Relaxed structures from a DFT study of one CH4 molecule on free-standing monolayer h-BN with a triangular nine-atom hole (six B and three N) whose 9 rim atoms each carry one H

They can include metastable forms, forms that only their symmetry keeps from distorting, and reference structures, such as a clean host or a free molecule. Many lattices were held, and may come from another functional. Learned potentials proposed many of the starting structures, and made any amorphous part.

A sheet (42 B, 1 C, 13 H and 45 N atoms), relaxed in r2SCAN+rVV10:
101
Lattice="14.9898 8.6544 0 -14.9898 8.6544 0 0 0 14" pbc="T T F"
H -11.894 9.811 5.16
H 1.787 16.275 5.206
N 2.637 15.783 5.439
N -11.089 9.315 5.51
B -11.146 7.886 5.618
H 0.462 14.133 5.631
B 2.559 14.389 5.772
B -9.952 10.086 5.943
N 1.326 13.663 5.861
N -9.938 7.184 5.982
B -9.953 5.75 6.134
N 3.788 13.687 6.069
B -8.709 7.918 6.16
N -8.717 9.364 6.156
N -10 11.522 6.172
B 1.256 12.277 6.24
H -2.503 1.95 6.332
B -7.486 10.091 6.34
N 2.507 11.551 6.321
B -8.753 12.249 6.322
B 3.765 12.259 6.265
B 3.751 3.603 6.354
N -8.721 5.037 6.365
N 6.236 5.038 6.425
N 3.745 5.052 6.36
B -7.475 5.758 6.443
B 2.498 5.782 6.425
B 4.992 5.77 6.398
N -7.474 7.201 6.366
N 2.495 7.227 6.433
N 4.992 7.213 6.446
B 3.746 7.942 6.438
N 3.748 9.384 6.443
B 2.502 10.113 6.416
N -7.498 11.534 6.38
N 5.008 11.538 6.414
H 0.003 1.927 6.545
N -2.497 2.944 6.496
N 0.001 2.935 6.531
B -1.247 3.629 6.523
B 1.249 3.629 6.529
N 1.247 5.072 6.471
B 0.001 5.794 6.518
N 0.001 7.237 6.515
B -6.235 7.93 6.471
B 1.248 7.957 6.467
N -6.24 9.373 6.458
N 1.247 9.403 6.453
B 0.001 10.136 6.513
B 4.999 10.099 6.475
N 0.001 11.591 6.514
B 6.26 12.254 6.475
N 2.499 2.945 6.56
N -6.234 5.038 6.602
N -1.245 5.072 6.57
B -4.99 5.771 6.632
B -2.496 5.783 6.61
B 7.477 5.759 6.582
N -4.99 7.214 6.58
N -2.493 7.228 6.595
B -3.744 7.942 6.589
B 6.237 7.93 6.555
B -1.246 7.957 6.561
N -3.746 9.385 6.583
N -1.245 9.403 6.574
N 6.242 9.373 6.569
B -4.997 10.099 6.551
B -2.499 10.113 6.611
N -5.006 11.539 6.612
N 7.5 11.534 6.649
B -6.258 12.254 6.551
H 2.503 1.951 6.725
B -3.75 3.604 6.69
N 8.723 5.038 6.659
N -3.744 5.053 6.676
N 7.476 7.201 6.659
B 7.488 10.091 6.69
N -2.504 11.551 6.706
B 8.754 12.249 6.71
B -3.763 12.26 6.76
B -1.253 12.277 6.786
B 9.956 5.751 6.889
B 8.711 7.918 6.867
N 8.718 9.364 6.875
N 10 11.523 6.869
N 9.94 7.185 7.042
N -3.785 13.688 6.953
B 9.952 10.086 7.097
N -1.323 13.664 7.161
B -2.556 14.392 7.243
H 0.336 16.858 7.208
B 11.148 7.888 7.404
H -0.46 14.138 7.385
N 11.085 9.315 7.533
N 12.36 7.135 7.564
H -1.78 16.278 7.805
H 11.89 9.808 7.887
H -13.142 8.477 8.094
C -14.222 8.376 8.197
H 0.35 0.627 8.639
H 0.55 16.177 8.84

A sheet (42 B, 1 C, 13 H and 45 N atoms), relaxed in r2SCAN+rVV10:
101
Lattice="14.9898 8.6544 0 -14.9898 8.6544 0 0 0 14" pbc="T T F"
H -11.886 9.806 5.216
H 1.794 16.271 5.266
N 2.643 15.78 5.506
N -11.084 9.312 5.575
B -11.142 7.883 5.69
H 0.467 14.13 5.692
B 2.563 14.387 5.842
N 1.329 13.66 5.926
B -9.949 10.084 6.009
N -9.935 7.182 6.063
N 3.79 13.685 6.147
B -9.951 5.749 6.218
B -8.707 7.917 6.243
N -8.715 9.363 6.231
N -9.997 11.522 6.233
B 1.258 12.275 6.308
B 3.767 12.258 6.343
H -2.502 1.95 6.44
B 3.753 3.603 6.413
N 3.747 5.052 6.423
B -7.484 10.09 6.415
N -7.496 11.533 6.45
N 2.508 11.55 6.394
B -8.751 12.248 6.387
N -8.72 5.037 6.458
N 6.238 5.038 6.49
N 1.248 5.072 6.546
B -7.474 5.758 6.54
B 2.499 5.782 6.494
B 4.993 5.77 6.463
N -7.473 7.201 6.458
N 2.497 7.226 6.506
N 4.993 7.213 6.516
B 3.747 7.941 6.51
B 1.25 7.956 6.544
N -6.239 9.373 6.539
N 1.248 9.402 6.527
N 3.749 9.384 6.518
B 2.503 10.112 6.49
N 5.01 11.538 6.498
H 0.004 1.926 6.638
N -2.495 2.944 6.606
N 0.003 2.935 6.619
N 2.501 2.944 6.615
B -1.245 3.629 6.623
B 1.25 3.629 6.602
B 0.002 5.794 6.604
N 0.002 7.236 6.598
B -6.234 7.93 6.562
B 6.239 7.93 6.629
B -1.245 7.956 6.646
N 6.244 9.372 6.649
B -4.996 10.099 6.629
B 0.003 10.135 6.586
B 5.001 10.098 6.555
N 0.003 11.59 6.58
B -6.256 12.254 6.621
B 6.261 12.254 6.566
N -6.234 5.038 6.707
N 8.725 5.037 6.727
N -1.243 5.072 6.667
B -4.989 5.771 6.736
B -2.495 5.782 6.711
B 7.479 5.758 6.65
N -4.989 7.213 6.677
N -2.492 7.227 6.689
N 7.478 7.201 6.732
B -3.743 7.942 6.68
N -3.744 9.384 6.665
N -1.243 9.402 6.652
B -2.498 10.113 6.687
N -5.004 11.538 6.684
N 7.5 11.533 6.744
H 2.505 1.949 6.773
B -3.749 3.604 6.798
N -3.742 5.053 6.784
B 7.488 10.09 6.777
N -2.502 11.551 6.776
B 8.754 12.249 6.812
B -3.761 12.259 6.83
B 8.712 7.917 6.946
B -1.251 12.277 6.852
B 9.957 5.751 6.959
N 8.718 9.363 6.962
N 10 11.523 6.972
N -3.783 13.687 7.022
N 9.941 7.183 7.118
B 9.951 10.084 7.192
N -1.321 13.664 7.225
H 0.314 16.89 7.21
B -2.554 14.391 7.313
H -0.457 14.139 7.445
B 11.149 7.885 7.486
N 11.084 9.311 7.627
N -2.629 15.787 7.64
H -1.779 16.274 7.884
H 11.887 9.803 7.986
H -13.205 8.69 8.098
C -14.237 8.352 8.202
H 0.749 16.042 8.712
H 0.185 0.426 8.784

A sheet (42 B, 1 C, 13 H and 45 N atoms), relaxed in r2SCAN+rVV10:
101
Lattice="14.9898 8.6544 0 -14.9898 8.6544 0 0 0 14" pbc="T T F"
H -0.188 0.415 5.205
H -0.772 16.042 5.301
C 14.238 8.355 5.803
H 13.214 8.707 5.925
H -11.881 9.804 5.993
H 1.785 16.276 6.1
N -12.356 7.135 6.347
N -11.079 9.313 6.356
B -11.144 7.888 6.502
H 0.462 14.142 6.542
B 2.558 14.394 6.678
B -9.947 10.088 6.792
N 1.324 13.667 6.763
H -0.295 16.893 6.787
N -9.937 7.187 6.874
B -9.954 5.755 7.036
B -8.708 7.921 7.046
N -8.715 9.367 7.025
N -9.997 11.527 7.009
N 3.787 13.691 6.973
B 1.254 12.281 7.139
H -2.503 1.954 7.244
B 3.752 3.608 7.183
N 3.745 5.057 7.202
B -7.485 10.094 7.211
N -7.497 11.538 7.242
N 2.506 11.555 7.219
B -8.751 12.253 7.172
B 3.764 12.264 7.166
N -8.722 5.042 7.273
N 6.236 5.043 7.279
N 1.246 5.077 7.327
B 2.497 5.786 7.28
B 4.992 5.775 7.251
N -7.475 7.205 7.265
N 2.495 7.231 7.304
N 4.992 7.218 7.313
B 3.745 7.946 7.312
N -6.241 9.377 7.343
N 1.246 9.406 7.344
N 3.747 9.388 7.329
B 2.501 10.117 7.308
N 5.007 11.543 7.315
H -0.003 1.931 7.356
N -2.498 2.949 7.402
N 0 2.94 7.377
N 2.498 2.948 7.371
B -1.248 3.634 7.406
B 1.248 3.633 7.366
B -7.476 5.763 7.351
B 0.001 5.798 7.397
B 7.477 5.763 7.447
N 0.001 7.241 7.404
B -6.236 7.934 7.368
B 6.237 7.934 7.43
B 1.248 7.961 7.351
B -4.998 10.102 7.437
B 0 10.139 7.409
B 4.999 10.103 7.367
N 0 11.594 7.411
B -6.258 12.258 7.421
B 6.259 12.259 7.381
H 2.504 1.954 7.536
N -6.235 5.043 7.517
N 8.723 5.041 7.53
N -1.245 5.077 7.462
B -4.991 5.775 7.545
B -2.496 5.786 7.516
N -4.991 7.218 7.487
N -2.494 7.231 7.5
N 7.476 7.205 7.533
B -3.744 7.946 7.492
B -1.247 7.961 7.459
N -3.746 9.388 7.478
N -1.245 9.406 7.471
N 6.242 9.377 7.456
B -2.5 10.116 7.504
N -5.007 11.542 7.491
B -3.751 3.608 7.602
N -3.744 5.057 7.59
B 7.487 10.094 7.585
N 7.499 11.538 7.555
N -2.506 11.555 7.596
B -3.765 12.262 7.646
B 8.753 12.253 7.621
B -1.255 12.28 7.682
B 9.953 5.753 7.772
B 8.71 7.921 7.752
N 8.717 9.367 7.768
N 9.999 11.526 7.779
N -3.788 13.69 7.842
N 9.937 7.186 7.931
B 9.95 10.088 7.997
N -1.326 13.666 8.062
B -2.561 14.39 8.148
B 11.143 7.886 8.309
H -0.464 14.136 8.296
N 11.084 9.314 8.431
N 12.349 7.129 8.487
H 13.197 7.619 8.73
H 11.885 9.806 8.795
